Relaxed crystal structures

BaMo2O7 (P4/mmm), relaxed in r2SCAN:
{"group": "P4/mmm", "cell": {"a": 3.796, "c": 10.066}, "sites": [["Ba", "1a", 0, 0, 0], ["Mo", "2h", 0.5, 0.5, 0.31], ["O", "1d", 0.5, 0.5, 0.5], ["O", "2h", 0.5, 0.5, 0.125], ["O", "4i", 0, 0.5, 0.3098]]}

BaMo2O7 (P-1), relaxed in r2SCAN:
{"group": "P-1", "cell": {"a": 6.025, "b": 7.833, "c": 7.124, "alpha": 107.74, "beta": 69.36, "gamma": 88.15}, "sites": [["Ba", "2i", 0.0803, 0.2937, 0.5983], ["Mo", "2i", 0.7851, 0.1409, 0.2151], ["Mo", "2i", 0.43, 0.2253, 0.9838], ["O", "2i", 0.1211, 0.1124, 0.0415], ["O", "2i", 0.4869, 0.0726, 0.208], ["O", "2i", 0.7408, 0.2271, 0.9442], ["O", "2i", 0.7478, 0.371, 0.3468], ["O", "2i", 0.8232, 0.0495, 0.3978], ["O", "2i", 0.2734, 0.4043, 0.2208], ["O", "2i", 0.3997, 0.2924, 0.7844]]}

BaMo2O7 (Pbcm), relaxed in r2SCAN:
{"group": "Pbcm", "cell": {"a": 10.123, "b": 9.809, "c": 7.268}, "sites": [["Ba", "4d", 0.2424, 0.9297, 0.25], ["Mo", "4c", 0.0882, 0.25, 0], ["Mo", "4d", 0.3284, 0.475, 0.25], ["O", "4d", 0.1313, 0.1952, 0.25], ["O", "8e", 0.2583, 0.3998, 0.0479], ["O", "8e", -0.0197, 0.3761, 0.0606], ["O", "4d", 0.4989, 0.4519, 0.25], ["O", "4d", 0.294, 0.6503, 0.25]]}

BaMo2O7 (P21/c), relaxed in r2SCAN:
{"group": "P2_1/c", "cell": {"a": 6.094, "b": 12.713, "c": 8.474, "beta": 67.85}, "sites": [["Ba", "4e", 0.2919, 0.2971, 0.1003], ["Mo", "4e", 0.8331, 0.1026, 0.0881], ["Mo", "4e", 0.3181, -0.0126, 0.2252], ["O", "4e", 0.0761, 0.0196, 0.1133], ["O", "4e", 0.5771, 0.0996, 0.0077], ["O", "4e", 0.6057, 0.9633, 0.2338], ["O", "4e", 0.7124, 0.1713, 0.2764], ["O", "4e", 0.0207, 0.1932, 0.9476], ["O", "4e", 0.2443, 0.1083, 0.3295], ["O", "4e", 0.1441, 0.8921, 0.3562]]}

BaMo2O7 (P21/c), relaxed in r2SCAN:
{"group": "P2_1/n", "cell": {"a": 6.169, "b": 14.633, "c": 7.035, "beta": 68.42}, "sites": [["Ba", "4e", 0.1652, 0.1498, 0.4791], ["Mo", "4e", 0.8183, 0.0717, 0.156], ["Mo", "4e", 0.4907, 0.1082, 0.883], ["O", "4e", 0.1386, 0.0628, 0.9921], ["O", "4e", 0.5099, 0.0329, 0.1742], ["O", "4e", 0.7957, 0.1114, 0.8385], ["O", "4e", 0.7659, 0.1862, 0.2034], ["O", "4e", 0.8356, 0.0293, 0.3804], ["O", "4e", 0.3846, 0.1998, 0.0552], ["O", "4e", 0.4786, 0.1431, 0.6546]]}

BaMo2O7 (P-1), relaxed in r2SCAN:
{"group": "P-1", "cell": {"a": 6.976, "b": 7.246, "c": 6.901, "alpha": 74.51, "beta": 67, "gamma": 85.43}, "sites": [["Ba", "2i", 0.5125, 0.2732, 0.2698], ["Mo", "2i", 0.181, 0.1754, -0.0898], ["Mo", "2i", 0.8371, 0.2086, 0.686], ["O", "2i", 0.4062, 0.1091, 0.7105], ["O", "2i", 0.8922, 0.146, 0.0137], ["O", "2i", 0.1066, 0.2673, 0.6143], ["O", "2i", 0.229, 0.4046, 0.9055], ["O", "2i", 0.2367, 0.055, 0.1727], ["O", "2i", 0.6676, 0.3744, 0.8046], ["O", "2i", 0.8204, 0.2324, 0.4392]]}

BaW2O7 (P-1), no spin, relaxed in r2SCAN:
{"group": "P-1", "cell": {"a": 6.373, "b": 7.696, "c": 6.927, "alpha": 73.64, "beta": 67.49, "gamma": 88.35}, "sites": [["Ba", "2i", 0.5046, 0.2847, 0.2672], ["W", "2i", 0.1831, 0.1697, -0.083], ["W", "2i", 0.7992, 0.214, 0.6744], ["O", "2i", 0.4773, 0.1426, 0.7124], ["O", "2i", 0.8686, 0.1189, 0.0622], ["O", "2i", 0.1062, 0.2174, 0.651], ["O", "2i", 0.2321, 0.389, 0.9188], ["O", "2i", 0.2405, 0.0499, 0.173], ["O", "2i", 0.702, 0.3916, 0.7904], ["O", "2i", 0.8647, 0.2914, 0.3968]]}

BaMo2O7 (P-1), relaxed in r2SCAN:
{"group": "P-1", "cell": {"a": 5.621, "b": 5.487, "c": 39.898, "alpha": 88.89, "beta": 90.43, "gamma": 91.12}, "sites": [["Ba", "2i", 0.502, 0.7444, 0.0403], ["Ba", "2i", 0.0064, 0.7322, 0.1215], ["Ba", "2i", 0.0138, 0.2173, 0.2028], ["Ba", "2i", 0.4787, 0.2208, 0.2844], ["Mo", "2i", 0.002, 0.2441, 0.0404], ["Mo", "2i", 0.5068, 0.2329, 0.1215], ["Mo", "2i", 0.5131, 0.7289, 0.2018], ["Mo", "2i", -0.0193, 0.6977, 0.2873], ["Mo", "2i", 0.8595, 0.2516, 0.3659], ["Mo", "2i", 0.3389, 0.7615, 0.3657], ["Mo", "2i", 0.6652, 0.2538, 0.4545], ["Mo", "2i", 0.1679, 0.7574, 0.4554], ["O", "2i", 0.2336, 0.1292, 0.0157], ["O", "2i", 0.7678, 0.3662, 0.0157], ["O", "2i", 0.124, 0.4781, 0.0655], ["O", "2i", 0.8831, 0.0028, 0.0655], ["O", "2i", 0.6241, 0.475, 0.0964], ["O", "2i", 0.386, -0.0025, 0.0965], ["O", "2i", 0.7426, 0.1152, 0.1463], ["O", "2i", 0.2762, 0.347, 0.1464], ["O", "2i", 0.7548, 0.6185, 0.1785], ["O", "2i", 0.2747, 0.8393, 0.1768], ["O", "2i", 0.6165, 0.974, 0.2264], ["O", "2i", 0.4064, 0.4849, 0.2274], ["O", "2i", 0.1118, 0.9302, 0.2622], ["O", "2i", 0.9463, 0.4466, 0.2608], ["O", "2i", 0.2163, 0.6648, 0.3206], ["O", "2i", 0.7011, 0.8, 0.297], ["O", "2i", 0.8262, 0.3471, 0.3236], ["O", "2i", 0.4852, 0.0328, 0.3532], ["O", "2i", 0.0876, 0.4498, 0.3776], ["O", "2i", 0.568, 0.5591, 0.3683], ["O", "2i", 0.9982, 0.9709, 0.3622], ["O", "2i", 0.2892, 0.8165, 0.4102], ["O", "2i", 0.7094, 0.2041, 0.4095], ["O", "2i", 0.483, 1.0038, 0.4636], ["O", "2i", 0.9685, 0.5233, 0.4464], ["O", "2i", 0.4676, 0.4907, 0.4528], ["O", "2i", -0.0146, 0.0063, 0.4569], ["O", "2i", 0.2154, 0.696, 0.5005]]}

BaMo2O7 (P-1), no spin, relaxed in r2SCAN:
{"group": "P-1", "cell": {"a": 5.593, "b": 5.419, "c": 20.001, "alpha": 87.71, "beta": 90.69, "gamma": 91.92}, "sites": [["Ba", "2i", 0.5078, 0.7342, 0.0822], ["Ba", "2i", 0.9725, 0.7224, 0.2471], ["Mo", "2i", 0.0055, 0.2464, 0.0809], ["Mo", "2i", 0.4728, 0.1981, 0.2522], ["Mo", "2i", 0.3466, 0.7444, 0.4109], ["Mo", "2i", 0.8347, 0.2555, 0.4115], ["O", "2i", 0.249, 0.1449, 0.0344], ["O", "2i", 0.7639, 0.35, 0.0302], ["O", "2i", 0.1056, 0.4945, 0.1297], ["O", "2i", 0.9025, 0.994, 0.1324], ["O", "2i", 0.6027, 0.4357, 0.2007], ["O", "2i", 0.4459, 0.9434, 0.2006], ["O", "2i", 0.7023, 0.1777, 0.3206], ["O", "2i", 0.1871, 0.2896, 0.2698], ["O", "2i", 0.3315, 0.8352, 0.3253], ["O", "2i", 0.9864, 0.5325, 0.3853], ["O", "2i", 0.5721, 0.9516, 0.4351], ["O", "2i", 0.0591, 0.0451, 0.412], ["O", "2i", 0.4919, 0.4647, 0.4092], ["O", "2i", 0.8096, 0.3045, 0.5]]}

BaMo2O7 (P21/c), relaxed in r2SCAN:
{"group": "P2_1/n", "cell": {"a": 5.5, "b": 5.255, "c": 19.862, "beta": 93.36}, "sites": [["Ba", "4e", 0.5268, 0.7012, 0.0878], ["Mo", "4e", 1.0024, 0.1963, 0.0848], ["Mo", "4e", 0.0085, 0.5863, 0.2492], ["O", "4e", 0.2275, 0.3212, 0.0356], ["O", "4e", 0.7194, 0.2189, 0.0397], ["O", "4e", 0.9695, 0.3791, 0.1618], ["O", "4e", 0.0446, 0.869, 0.0959], ["O", "4e", 0.4653, 0.1414, 0.1643], ["O", "4e", 0.2727, 0.7426, 0.2242], ["O", "4e", 0.7657, 0.7924, 0.2232]]}

BaMo2O7 (Cmc21), relaxed in r2SCAN:
{"group": "Cmc2_1", "cell": {"a": 5.551, "b": 19.877, "c": 5.256}, "sites": [["Ba", "4a", 0, 0.0872, 0], ["Mo", "4a", 0, 0.251, 0.384], ["Mo", "4a", 0, 0.416, 0.9992], ["O", "4a", 0, 0.1646, 0.4384], ["O", "4a", 0, 0.337, 0.1717], ["O", "4a", 0, 0.4059, 0.6687], ["O", "8b", 0.2446, 0.0375, 0.5857], ["O", "8b", 0.2475, 0.2233, 0.0645]]}

BaMo2O7 (Cc), relaxed in r2SCAN:
{"group": "Cc", "cell": {"a": 5.539, "b": 20.004, "c": 5.249, "beta": 93}, "sites": [["Ba", "4a", 0, 0.0848, 0], ["Mo", "4a", 0.0458, 0.2455, 0.3302], ["Mo", "4a", 0.0105, 0.414, 1], ["O", "4a", 0.1302, 0.1648, 0.4303], ["O", "4a", 0.094, 0.3393, 0.1863], ["O", "4a", -0.0062, 0.4043, 0.6687], ["O", "4a", 0.2649, 0.0403, 0.6071], ["O", "4a", -0.2322, 0.036, 0.5598], ["O", "4a", 0.3383, 0.2303, 0.0478], ["O", "4a", -0.1489, 0.2215, 0.0565]]}

BaMo2O7 (P-1), relaxed in r2SCAN:
{"group": "P-1", "cell": {"a": 7.494, "b": 8.251, "c": 10.906, "alpha": 104.07, "beta": 104.88, "gamma": 103.86}, "sites": [["Ba", "2i", 0.1876, 0.3075, 0.0031], ["Ba", "2i", 0.2571, 0.4526, 0.6323], ["Mo", "2i", 0.1874, 0.9586, 0.7068], ["Mo", "2i", 0.2171, 0.6509, 0.3007], ["Mo", "2i", 0.3248, 0.0996, 0.2874], ["Mo", "2i", 0.3593, 0.8008, 0.9544], ["O", "2i", 0.0086, 0.8467, 0.5544], ["O", "2i", 0.0176, 0.5452, 0.1529], ["O", "2i", 0.0718, 0.0637, 0.2069], ["O", "2i", 0.1509, 0.5758, 0.4245], ["O", "2i", 0.1868, 0.7582, 0.783], ["O", "2i", 0.1939, 0.1808, 0.7465], ["O", "2i", 0.2255, 0.8254, 0.0628], ["O", "2i", 0.2665, 0.8881, 0.3446], ["O", "2i", 0.3876, 0.0583, 0.9314], ["O", "2i", 0.3922, 0.269, 0.4352], ["O", "2i", 0.3893, 0.5934, 0.9349], ["O", "2i", 0.3991, 0.5732, 0.2596], ["O", "2i", 0.4063, 0.959, 0.6714], ["O", "2i", 0.4303, 0.206, 0.1873]]}
